Relaxed structures from a DFT study of interstitial H in amorphous In-Ga-Zn oxide (In:Ga:Zn = 4:2:3)

They can include metastable forms and reference structures, such as a clean host or a free molecule. Learned potentials proposed many of the starting structures, and made any amorphous part.

A periodic cell (Ga16HIn32O96Zn24, charge +1), relaxed in HSE06:
169
Lattice="13.0345 0 0 0 13.0345 0 0 0 13.0345" pbc="T T T"
O 5.132 5.746 0.002
In 11.677 2.763 0.102
In 12.57 6.443 0.069
In 8.205 4.251 0.344
O 12.853 4.432 0.283
O 10.818 7.708 0.271
O 0.021 1.2 0.616
O 5.738 0.347 0.837
O 7.64 8.458 0.833
In 3.252 5.591 0.907
Zn 9.11 7.078 0.918
O 8.113 11.439 0.91
O 6.367 3.39 1.014
Zn 1.713 8.448 1.248
In 12.061 12.382 1.301
O 4.715 10.138 1.505
O 3.03 1.003 1.586
O 8.36 1.183 1.565
Ga 6.639 1.683 1.668
Zn 11.469 8.939 1.665
O 12.592 10.453 1.74
In 6.182 11.539 1.734
O 12.994 7.52 1.889
Ga 1.274 1.12 1.951
O 8.622 5.51 2.034
O 11.12 2.997 2.133
O 3.042 7.267 2.112
Zn 5.344 3.947 2.599
O 3.517 4.425 2.621
Zn 9.203 11.267 2.646
Zn 7.801 8.922 2.742
O 9.883 9.323 2.807
O 2.089 9.621 2.755
O 0.592 12.646 2.835
In 9.818 1.625 2.919
O 10.549 12.636 2.993
Zn 4.128 0.787 3.244
O 0.948 2.362 3.246
Zn 3.708 10.575 3.235
O 5.706 1.989 3.27
O 7.392 10.744 3.341
Ga 0.733 10.786 3.262
Zn 12.393 3.601 3.368
O 4.943 12.077 3.466
H 3.778 5.686 3.744
Ga 7.87 5.667 3.688
In 0.209 6.896 3.836
Ga 3.273 7.967 3.792
O 7.587 7.501 4.005
O 6.326 4.735 4.077
O 0.643 4.909 4.141
O 8.517 2.763 4.193
In 2.392 3.611 4.164
O 3.845 6.288 4.524
O 4.468 9.166 4.531
O 12.7 9.869 4.553
In 10.736 9.19 4.728
Zn 0.991 0.998 4.766
O 2.999 1.02 4.801
O 10.927 1.759 4.766
O 11.423 7.223 4.768
O 2.111 11.141 4.789
Zn 6.149 11.138 4.756
O 1.71 7.774 4.938
In 6.602 2.587 5.068
In 11.072 12.757 5.232
Ga 9.901 3.219 5.332
O 11.286 4.462 5.283
O 8.783 5.37 5.266
O 9.918 10.993 5.306
O 4.023 3.518 5.464
Zn 3.338 12.295 5.663
Ga 10.378 6.147 5.842
Ga 7.575 7.99 5.779
O 1.284 2.802 5.92
In 5.138 5.33 5.857
In 1.289 9.639 5.924
O 12.987 12.921 5.863
O 7.101 9.776 6.086
O 6.954 0.906 6.271
In 0.03 4.322 6.398
O 9.382 7.984 6.351
O 5.009 11.491 6.353
O 6.112 7.213 6.639
In 5.006 9.266 6.626
O 6.436 3.863 6.742
Zn 2.418 6.865 6.683
In 3.094 2.142 6.829
In 8.669 11.006 6.925
O 9.279 3.161 7.067
Zn 8.134 4.947 7.133
O 2.957 8.776 7.068
O 10.154 12.984 7.194
O 0.805 5.999 7.256
O 2.808 0.084 7.427
O 3.848 5.766 7.524
O 10.076 5.692 7.622
O 0.483 10.485 7.619
In 8.495 1.248 7.704
In 0.899 12.471 7.656
In 5.632 12.964 7.708
O 4.804 1.931 8.102
Ga 9.911 8.097 8.229
O 12.249 3.865 8.301
O 11.733 7.994 8.315
O 7.683 12.268 8.3
Ga 10.424 3.908 8.463
O 9.307 9.868 8.472
Ga 6.038 3.388 8.573
Ga 11.088 0.374 8.796
O 2.263 2.818 8.753
O 7.072 5.201 8.752
O 5.117 9.408 8.774
O 12.882 0.66 8.921
Zn 2.892 4.684 8.915
In 5.322 6.391 9.013
Zn 12.834 9.435 9.046
In 12.946 6.423 9.137
In 3.021 9.008 9.149
O 10.103 1.868 9.169
O 7.233 2.103 9.21
Zn 0.358 2.577 9.251
O 1.198 8.105 9.634
O 4.778 4.279 9.738
O 5.036 12.628 9.671
Zn 3.656 1.877 9.816
O 9.407 7.503 9.896
O 9.641 4.293 10.041
O 3.762 7.259 10.024
O 2.333 10.798 9.955
In 8.72 11.301 10.008
O 10.645 12.096 9.957
O 1.463 5.238 10.106
Ga 6.032 9.169 10.341
In 8.288 5.813 10.382
O 6.607 7.36 10.434
Ga 3.485 12.078 10.47
Zn 6.368 0.692 10.635
In 8.788 2.474 10.765
O 12.3 9.812 10.887
O 2.584 0.631 11.036
Zn 2.159 7.017 11.033
O 7.214 10.368 10.995
O 12.106 6.661 11.08
O 8.157 0.397 11.223
O 0.08 2.519 11.239
In 10.806 8.308 11.203
O 4.966 1.867 11.402
O 7.28 3.885 11.478
Ga 11.356 11.416 11.537
Zn 0.669 0.689 11.613
Zn 1.08 10.371 11.559
O 9.854 10.155 11.692
In 5.216 3.92 11.895
In 1.306 4.133 11.855
O 5.122 8.933 11.964
O 0.078 11.972 12.068
O 3.994 11.71 12.215
O 8.204 6.185 12.454
O 9.693 2.932 12.639
O 3.178 3.838 12.635
In 6.322 7.324 12.615
O 2.256 9.308 12.643
Zn 8.188 9.976 12.695
In 3.945 0.708 12.822
O 1.668 6.353 12.753
Ga 3.953 9.99 12.903
O 10.664 12.618 12.87
Zn 8.784 0.025 13.028

A periodic cell (Ga16HIn32O96Zn24, charge -1), relaxed in r2SCAN:
169
Lattice="13.0345 0 0 0 13.0345 0 0 0 13.0345" pbc="T T T"
Zn 8.849 0.132 0.016
In 11.689 2.583 0
In 12.503 6.388 0.114
O 10.786 7.719 0.294
In 8.261 4.264 0.411
O 12.827 4.354 0.534
O 0.191 1.153 0.573
O 5.769 0.397 0.75
O 7.693 8.619 0.785
In 3.247 5.539 0.906
O 8.152 11.594 0.948
O 6.326 3.477 1.007
Zn 9.05 7.231 1.091
Zn 1.7 8.539 1.342
O 8.379 1.417 1.487
O 4.874 10.019 1.513
In 11.935 12.563 1.451
Ga 6.614 1.746 1.624
Zn 11.5 9.058 1.564
O 3.093 0.827 1.652
O 12.546 10.623 1.664
In 6.171 11.628 1.728
H 5.755 7.344 1.777
O 13.002 7.625 1.814
Ga 1.356 1.125 1.984
O 11.247 2.688 2.071
O 8.734 5.51 2.113
O 2.883 7.198 2.184
O 2.124 10.139 2.265
O 3.506 4.229 2.45
Zn 6.598 8.709 2.533
Zn 5.342 3.989 2.636
Zn 12.703 3.693 2.725
Zn 9.095 11.016 2.663
O 10.014 9.302 2.763
In 9.752 1.632 3.007
O 10.402 12.61 3.031
O 0.481 12.805 2.983
O 5.728 1.968 3.25
O 1.151 2.47 3.201
Ga 0.75 10.926 3.187
Zn 4.136 0.785 3.334
Zn 3.729 10.434 3.271
O 7.232 10.54 3.254
O 4.933 12.04 3.483
Ga 7.834 5.75 3.681
In 0.161 6.944 3.757
Ga 3.342 7.58 3.909
O 7.559 7.595 3.859
O 0.541 4.948 3.966
O 6.285 4.817 4.077
O 8.487 2.88 4.246
In 2.513 3.965 4.217
O 4.524 8.908 4.408
O 12.7 10.075 4.523
O 1.647 7.933 4.748
In 10.755 9.244 4.681
O 2.227 11.023 4.715
Zn 0.992 1.198 4.765
O 11.468 7.291 4.823
Zn 6.194 11.135 4.755
O 2.998 0.938 4.884
O 10.861 1.741 4.852
O 3.4 6.008 4.913
In 6.508 2.612 5.106
O 9.896 11.028 5.304
In 11.138 12.733 5.252
Ga 9.911 3.233 5.384
O 4.243 3.37 5.406
O 11.154 4.592 5.383
O 8.632 5.65 5.355
Ga 7.644 7.979 5.646
Zn 3.327 12.22 5.689
O 0.026 0.026 5.908
O 1.419 3.01 5.863
In 5.143 5.338 5.893
Ga 10.322 6.264 5.866
In 1.264 9.647 5.907
O 7.123 9.76 6.064
O 6.958 0.889 6.258
In 13.018 4.407 6.292
O 9.425 8.11 6.324
O 5.018 11.4 6.349
O 6.153 7.209 6.501
Zn 2.493 6.759 6.61
In 5.059 9.156 6.593
In 3.158 2.106 6.787
O 6.474 3.891 6.797
O 2.971 8.707 7.009
In 8.701 10.925 6.962
O 9.242 3.255 7.109
Zn 8.076 5.064 7.186
O 0.823 6.054 7.211
O 10.22 13.007 7.223
O 2.893 0.018 7.477
O 3.925 5.728 7.646
O 0.485 10.511 7.626
In 8.525 1.251 7.688
O 9.983 5.878 7.686
In 0.939 12.519 7.713
In 5.641 12.909 7.711
O 4.853 1.885 8.111
O 12.207 3.905 8.206
Ga 9.922 7.999 8.272
O 7.718 12.256 8.296
O 11.759 7.977 8.371
Ga 10.4 3.997 8.468
O 9.356 9.828 8.541
Ga 6.061 3.377 8.6
O 2.301 2.773 8.682
Ga 11.151 0.445 8.809
O 7.052 5.21 8.848
O 5.169 9.196 8.782
Zn 2.871 4.673 8.947
O 12.946 0.766 8.962
In 3.044 8.917 9.104
Zn 12.82 9.458 9.059
O 10.124 1.914 9.172
O 7.263 2.087 9.222
Zn 0.398 2.769 9.249
In 5.277 6.331 9.229
In 13.024 6.429 9.185
O 1.188 8.145 9.727
O 5.117 12.503 9.703
Zn 3.688 1.906 9.8
O 4.756 4.175 9.781
O 2.41 10.739 9.945
O 10.722 12.128 9.941
O 1.284 4.951 10.005
O 9.384 7.538 9.991
In 8.776 11.341 10.037
O 9.651 4.36 10.06
O 3.604 7.137 10.086
Ga 6.082 9.139 10.397
In 8.258 5.844 10.519
Ga 3.528 12.044 10.492
Zn 6.413 0.623 10.648
O 6.591 7.328 10.579
In 8.796 2.508 10.755
O 12.305 9.809 10.908
O 2.629 0.63 10.977
O 7.24 10.39 11.007
O 12.11 6.654 11.128
O 8.215 0.37 11.212
O 0.025 2.542 11.255
Zn 2.201 7.402 11.347
In 10.802 8.348 11.26
O 5.024 1.806 11.371
Zn 0.718 0.716 11.537
O 7.309 3.895 11.517
Zn 1.118 10.35 11.515
Ga 11.43 11.505 11.55
O 9.914 10.3 11.776
In 5.223 3.854 11.922
In 1.296 4.137 11.918
O 5.065 8.934 11.949
O 0.171 11.987 11.898
O 3.904 11.701 12.296
O 9.733 2.993 12.594
O 3.145 3.606 12.644
O 8.176 6.21 12.606
O 2.276 9.13 12.558
O 1.624 6.2 12.725
Zn 8.222 10.092 12.735
In 3.898 0.775 12.819
O 4.926 5.755 12.755
In 6.246 7.341 12.846
O 10.779 12.918 12.808
Ga 3.947 9.973 12.955

A periodic cell (Ga16HIn32O96Zn24, charge -1), relaxed in HSE06:
169
Lattice="13.0345 0 0 0 13.0345 0 0 0 13.0345" pbc="T T T"
Zn 8.824 0.107 0.013
In 11.699 2.715 0.055
In 12.539 6.442 0.079
O 12.825 4.429 0.348
O 10.808 7.725 0.27
In 8.246 4.258 0.393
O 0.072 1.191 0.622
O 5.734 0.392 0.811
O 7.727 8.59 0.762
In 3.246 5.533 0.905
O 8.115 11.563 0.938
O 6.337 3.468 1.023
Zn 9.076 7.189 1.034
Zn 1.731 8.506 1.335
In 11.921 12.524 1.439
O 8.363 1.379 1.499
O 4.851 10.04 1.502
O 3.029 0.88 1.624
Ga 6.609 1.744 1.645
Zn 11.503 9.037 1.582
O 12.545 10.606 1.667
In 6.159 11.609 1.734
H 5.779 7.363 1.789
O 13.008 7.606 1.831
Ga 1.292 1.157 1.989
O 11.167 2.872 2.116
O 8.703 5.501 2.085
O 2.915 7.183 2.199
O 2.116 10.094 2.296
O 3.495 4.236 2.466
Zn 6.695 8.685 2.534
Zn 5.336 3.99 2.647
Zn 9.088 11.025 2.646
O 10.029 9.332 2.782
In 9.744 1.656 2.982
O 10.396 12.641 3.031
O 0.476 12.784 2.953
Zn 12.542 3.614 3.127
O 1.1 2.462 3.249
Ga 0.744 10.908 3.174
Zn 4.116 0.78 3.292
O 5.713 1.973 3.261
Zn 3.728 10.423 3.266
O 7.23 10.533 3.255
O 4.926 12.039 3.478
Ga 7.851 5.729 3.682
In 0.17 6.946 3.771
Ga 3.357 7.572 3.922
O 7.617 7.568 3.894
O 6.29 4.825 4.085
O 0.565 4.964 4.056
In 2.518 3.967 4.233
O 8.461 2.816 4.255
O 4.513 8.916 4.438
O 12.734 10.007 4.502
In 10.782 9.246 4.679
O 2.222 11.041 4.721
Zn 6.176 11.136 4.748
Zn 1.03 1.159 4.781
O 10.872 1.791 4.808
O 11.461 7.283 4.808
O 1.662 7.902 4.771
O 3.018 0.946 4.877
O 3.426 6.008 4.928
In 6.49 2.603 5.113
In 11.101 12.788 5.234
O 8.723 5.485 5.302
O 9.949 11.021 5.334
Ga 9.877 3.271 5.365
O 4.24 3.376 5.424
O 11.219 4.551 5.366
Ga 7.638 8.021 5.656
Zn 3.342 12.228 5.685
Ga 10.345 6.227 5.845
O 13.023 0.017 5.879
O 1.436 3.011 5.882
In 5.155 5.34 5.901
In 1.295 9.64 5.885
O 7.133 9.789 6.065
O 6.945 0.902 6.281
O 9.412 8.051 6.324
In 0.012 4.394 6.361
O 5.024 11.414 6.361
O 6.164 7.224 6.487
Zn 2.507 6.761 6.615
In 5.064 9.166 6.602
In 3.159 2.105 6.794
O 6.476 3.89 6.794
O 2.987 8.712 7.011
In 8.713 10.95 6.95
O 9.259 3.232 7.105
Zn 8.099 5.038 7.181
O 0.843 6.045 7.245
O 10.191 13.032 7.2
O 2.846 0.036 7.455
O 0.512 10.505 7.595
In 8.511 1.265 7.694
O 3.945 5.725 7.656
O 10.013 5.83 7.659
In 0.909 12.51 7.663
In 5.655 12.913 7.716
O 4.842 1.888 8.111
O 12.212 3.842 8.22
Ga 9.933 8 8.246
O 11.766 7.986 8.348
O 7.726 12.253 8.289
Ga 10.409 3.977 8.468
O 9.356 9.823 8.501
Ga 6.057 3.377 8.595
O 2.291 2.769 8.699
Ga 11.115 0.43 8.801
O 7.051 5.21 8.837
O 5.169 9.275 8.773
O 12.909 0.719 8.922
Zn 2.864 4.655 8.922
Zn 12.824 9.473 9.034
In 3.058 8.962 9.088
O 10.103 1.899 9.179
O 7.254 2.093 9.219
In 0.025 6.488 9.191
Zn 0.382 2.681 9.254
In 5.268 6.296 9.257
O 1.215 8.188 9.713
O 5.095 12.553 9.692
Zn 3.681 1.894 9.814
O 4.763 4.174 9.79
O 2.414 10.757 9.946
O 10.686 12.12 9.935
O 9.635 4.345 10.047
O 1.339 5.057 10.015
O 9.4 7.519 9.954
In 8.769 11.299 10.009
O 3.66 7.225 10.084
Ga 6.068 9.125 10.384
In 8.263 5.842 10.491
Ga 3.525 12.06 10.49
Zn 6.4 0.659 10.647
O 6.592 7.322 10.561
In 8.796 2.502 10.766
O 12.298 9.824 10.883
O 2.621 0.625 11.01
O 7.233 10.38 10.974
O 12.13 6.707 11.101
O 8.193 0.405 11.226
In 10.801 8.349 11.231
O 0.063 2.536 11.251
Zn 2.235 7.419 11.328
O 4.999 1.815 11.409
O 7.299 3.87 11.521
Zn 1.112 10.362 11.507
Ga 11.41 11.485 11.537
Zn 0.697 0.719 11.579
O 9.892 10.254 11.722
In 5.218 3.858 11.935
In 1.299 4.179 11.871
O 0.148 11.99 11.917
O 5.102 8.934 11.966
O 3.933 11.698 12.277
O 9.734 2.983 12.608
O 3.136 3.689 12.628
O 8.177 6.187 12.567
O 2.287 9.155 12.556
O 1.655 6.268 12.739
Zn 8.208 10.082 12.706
In 3.901 0.738 12.833
O 4.96 5.748 12.797
In 6.26 7.338 12.845
O 10.728 12.775 12.832
Ga 3.958 9.972 12.939

A periodic cell (Ga16HIn32O96Zn24, charge -1), relaxed in r2SCAN:
169
Lattice="13.0345 0 0 0 13.0345 0 0 0 13.0345" pbc="T T T"
O 5.101 5.761 0.009
In 11.699 2.703 0.051
In 12.527 6.443 0.068
O 12.819 4.425 0.237
O 10.758 7.712 0.299
In 8.243 4.173 0.384
O 0.134 1.252 0.582
O 5.735 0.284 0.778
In 3.199 5.561 0.876
O 7.651 8.464 0.895
O 6.307 3.409 0.968
Zn 9.086 7.042 0.959
O 8.14 11.511 0.959
Zn 1.698 8.475 1.248
In 12.031 12.514 1.248
O 8.348 1.418 1.38
O 4.749 10.027 1.457
O 3.031 0.929 1.612
Ga 6.574 1.671 1.593
Zn 11.414 9.026 1.601
O 12.463 10.567 1.685
In 6.158 11.483 1.729
O 12.956 7.615 1.832
Ga 1.292 1.209 2.011
O 11.13 2.983 2.079
O 8.677 5.451 2.076
O 2.969 7.232 2.144
O 3.494 4.219 2.414
O 2.05 9.988 2.35
Zn 5.337 3.989 2.604
Zn 7.886 8.877 2.824
O 9.886 9.389 2.811
Zn 9.191 11.344 2.798
O 10.534 12.767 2.827
In 9.741 1.694 2.886
O 0.499 12.771 2.879
Ga 0.711 10.913 3.147
O 5.68 1.946 3.195
Zn 3.706 10.382 3.223
Zn 4.11 0.735 3.26
O 1.015 2.478 3.285
Zn 12.385 3.64 3.331
O 7.354 10.681 3.343
O 4.914 11.988 3.463
Ga 7.954 5.606 3.748
In 0.04 6.945 3.783
Ga 3.288 7.589 3.897
O 6.303 4.846 4.049
O 0.601 5.011 4.006
O 7.844 7.451 4.12
O 8.391 2.797 4.153
In 2.484 3.999 4.186
O 4.421 8.924 4.465
O 12.681 10.08 4.492
In 10.745 9.403 4.724
O 2.188 11.066 4.714
Zn 1.061 1.208 4.813
O 10.816 1.816 4.751
O 11.322 7.305 4.835
O 1.58 7.86 4.795
Zn 6.191 11.143 4.766
O 3.041 0.935 4.859
O 3.396 6.008 4.88
O 9.698 11.381 4.987
In 6.437 2.562 5.061
O 11.315 4.431 5.076
In 11.159 12.867 5.182
Ga 9.803 3.321 5.274
O 4.261 3.352 5.35
O 8.902 5.207 5.327
Zn 3.371 12.212 5.632
O 0.025 0.083 5.92
O 1.491 3.036 5.874
In 5.102 5.302 5.87
Ga 7.607 7.874 5.907
In 1.273 9.638 5.856
Ga 10.48 6.113 5.96
O 7.184 9.675 6.101
O 6.915 0.876 6.232
O 5.046 11.386 6.328
In 12.946 4.276 6.413
H 10.091 9.264 6.351
Zn 2.464 6.786 6.545
O 6.007 7.171 6.532
In 5.012 9.162 6.579
In 3.19 2.115 6.781
O 6.462 3.853 6.758
In 8.764 11.036 6.831
O 9.009 7.173 6.964
O 2.935 8.702 7.012
O 9.28 3.225 7.073
Zn 8.057 4.973 7.144
O 10.225 12.941 7.18
O 0.988 5.809 7.344
O 2.929 0.018 7.447
O 0.417 10.484 7.529
In 8.512 1.236 7.631
O 11.18 5.447 7.584
O 3.868 5.648 7.622
In 0.997 12.432 7.66
In 5.615 12.913 7.705
O 12.26 3.079 7.986
O 4.839 1.903 8.128
O 7.696 12.291 8.232
Ga 10.589 3.686 8.42
Ga 9.755 8.206 8.362
O 11.582 8.153 8.36
O 9.091 9.91 8.513
Ga 6.075 3.36 8.591
Zn 2.404 4.777 8.585
O 2.283 2.815 8.706
Ga 11.152 0.314 8.777
O 7.06 5.18 8.786
O 5.095 9.366 8.76
In 12.724 6.484 9.016
Zn 12.799 9.522 9.03
O 12.957 0.421 9.086
In 2.987 8.977 9.107
O 10.108 1.78 9.156
O 7.274 2.065 9.198
Zn 0.462 2.361 9.239
In 5.167 6.203 9.218
O 1.106 8.114 9.507
O 5.107 12.509 9.69
O 4.828 4.121 9.84
Zn 3.707 2.11 9.873
O 9.682 4.297 9.869
O 2.29 10.829 9.863
O 10.621 12.03 9.907
O 1.217 5.25 10.038
O 9.371 7.501 10.017
In 8.627 11.406 10.028
O 3.638 7.248 10.094
Ga 6.028 9.126 10.321
In 8.28 5.763 10.429
Ga 3.469 12.101 10.403
O 6.553 7.29 10.466
Zn 6.357 0.678 10.627
In 8.817 2.466 10.712
O 12.305 9.867 10.877
O 2.609 0.682 10.965
Zn 1.952 7.058 10.985
O 7.244 10.282 11.033
O 12.089 6.748 11.08
O 8.149 0.329 11.19
O 0.068 2.485 11.184
In 10.795 8.383 11.255
O 5.005 1.824 11.445
O 7.341 3.865 11.472
Ga 11.362 11.486 11.521
Zn 0.707 0.675 11.581
Zn 1.087 10.392 11.559
In 1.269 4.142 11.786
O 9.89 10.236 11.816
O 5.104 8.93 11.941
In 5.256 3.886 11.975
O 0.096 11.985 12.088
O 3.863 11.676 12.188
O 9.756 3 12.525
O 3.152 3.81 12.537
O 8.172 6.147 12.516
O 2.235 9.199 12.527
O 1.623 6.33 12.722
In 6.308 7.347 12.659
O 10.708 12.878 12.725
In 3.895 0.673 12.816
Zn 8.205 10.003 12.769
Ga 3.901 9.954 12.884
Zn 8.805 0.051 13.027

A periodic cell (Ga16HIn32O96Zn24, charge -1), relaxed in HSE06:
169
Lattice="13.0345 0 0 0 13.0345 0 0 0 13.0345" pbc="T T T"
O 5.109 5.754 0.006
In 11.691 2.73 0.067
In 12.545 6.459 0.059
O 12.803 4.444 0.2
O 10.774 7.702 0.288
In 8.233 4.18 0.37
O 0.092 1.252 0.595
O 5.725 0.293 0.824
In 3.211 5.571 0.876
Zn 9.094 7.03 0.933
O 7.654 8.445 0.881
O 8.114 11.491 0.949
O 6.322 3.408 0.978
Zn 1.717 8.473 1.262
In 12.01 12.51 1.27
O 8.344 1.384 1.412
O 4.743 10.054 1.456
O 3.017 0.93 1.588
Ga 6.58 1.68 1.615
Zn 11.419 9.015 1.605
O 12.448 10.574 1.706
In 6.156 11.487 1.742
O 12.958 7.607 1.834
Ga 1.282 1.204 1.997
O 11.127 2.995 2.086
O 8.666 5.447 2.061
O 2.998 7.232 2.15
O 3.5 4.242 2.42
O 2.031 9.956 2.41
Zn 5.341 3.993 2.615
Zn 7.889 8.881 2.812
O 9.89 9.394 2.813
Zn 9.19 11.342 2.788
O 10.516 12.782 2.847
In 9.739 1.714 2.889
O 0.504 12.762 2.86
Zn 4.112 0.74 3.244
O 5.686 1.959 3.213
Zn 3.698 10.39 3.224
Ga 0.694 10.908 3.161
O 1.022 2.474 3.27
Zn 12.398 3.642 3.334
O 7.356 10.687 3.344
O 4.91 11.989 3.468
Ga 7.961 5.612 3.741
In 0.051 6.949 3.784
O 0.618 5.025 3.942
Ga 3.289 7.594 3.905
O 6.313 4.856 4.057
O 7.852 7.454 4.114
O 8.393 2.805 4.162
In 2.481 4.014 4.179
O 4.41 8.937 4.479
O 12.683 10.048 4.504
O 10.798 1.831 4.748
In 10.75 9.395 4.719
O 2.167 11.088 4.741
Zn 1.076 1.202 4.792
O 11.341 7.298 4.839
O 1.582 7.853 4.806
Zn 6.172 11.126 4.764
O 3.051 0.944 4.852
O 3.401 6.016 4.888
O 9.725 11.372 5.026
In 6.447 2.582 5.068
O 11.347 4.424 5.106
In 11.119 12.897 5.194
Ga 9.804 3.338 5.28
O 8.932 5.212 5.306
O 4.253 3.369 5.356
Zn 3.373 12.224 5.643
O 13.026 0.095 5.877
O 1.488 3.049 5.86
In 5.099 5.309 5.872
Ga 7.614 7.88 5.898
In 1.289 9.634 5.852
Ga 10.502 6.106 5.961
O 7.171 9.676 6.105
O 6.927 0.911 6.247
H 9.955 9.176 6.265
O 5.048 11.399 6.345
In 12.948 4.252 6.451
O 6.009 7.177 6.502
Zn 2.465 6.779 6.552
In 5.014 9.155 6.587
In 3.184 2.121 6.769
O 6.462 3.873 6.756
In 8.75 11.026 6.826
O 8.988 7.147 6.976
O 2.944 8.697 7.016
O 9.283 3.241 7.078
Zn 8.058 5 7.141
O 10.212 12.974 7.189
O 2.87 0.046 7.427
O 0.985 5.794 7.351
O 0.454 10.489 7.524
In 8.514 1.252 7.639
O 11.175 5.453 7.598
O 3.879 5.651 7.634
In 0.949 12.453 7.6
In 5.64 12.926 7.695
O 12.255 3.101 8.028
O 4.837 1.904 8.107
O 7.705 12.288 8.22
O 11.584 8.146 8.342
Ga 10.577 3.7 8.432
Ga 9.758 8.193 8.355
O 9.128 9.912 8.49
Ga 6.072 3.362 8.582
Zn 2.405 4.768 8.588
O 2.285 2.81 8.698
Ga 11.129 0.325 8.791
O 7.051 5.182 8.792
O 5.099 9.348 8.759
O 12.934 0.421 9.045
In 12.732 6.491 9.013
Zn 12.807 9.513 9.011
In 2.995 8.964 9.103
O 10.091 1.791 9.167
O 7.269 2.07 9.193
In 5.16 6.183 9.241
Zn 0.466 2.345 9.253
O 1.118 8.103 9.488
O 5.096 12.539 9.662
O 4.835 4.111 9.844
Zn 3.708 2.081 9.859
O 9.668 4.298 9.883
O 2.332 10.79 9.897
O 10.604 12.046 9.924
O 1.22 5.248 10.046
O 9.383 7.496 10.012
In 8.63 11.399 10.008
O 3.651 7.254 10.101
Ga 6.029 9.11 10.318
In 8.278 5.768 10.418
Ga 3.482 12.091 10.403
O 6.549 7.279 10.469
Zn 6.353 0.69 10.617
In 8.806 2.47 10.719
O 12.305 9.864 10.859
O 2.616 0.659 10.98
Zn 1.955 7.032 10.968
O 7.258 10.269 10.996
O 12.111 6.764 11.074
O 8.143 0.336 11.19
O 0.094 2.482 11.2
In 10.806 8.378 11.246
O 4.996 1.821 11.46
O 7.33 3.851 11.48
Ga 11.357 11.471 11.525
Zn 0.713 0.671 11.615
Zn 1.088 10.389 11.55
In 1.27 4.145 11.789
O 9.896 10.208 11.805
In 5.25 3.877 11.978
O 5.134 8.927 11.953
O 0.087 11.979 12.081
O 3.923 11.676 12.174
O 9.746 2.989 12.537
O 3.15 3.845 12.532
O 8.171 6.134 12.496
O 2.246 9.232 12.559
O 1.631 6.34 12.73
In 6.314 7.331 12.654
Zn 8.201 9.996 12.749
In 3.914 0.649 12.819
O 10.694 12.818 12.754
Ga 3.921 9.956 12.875
Zn 8.793 0.04 13.029
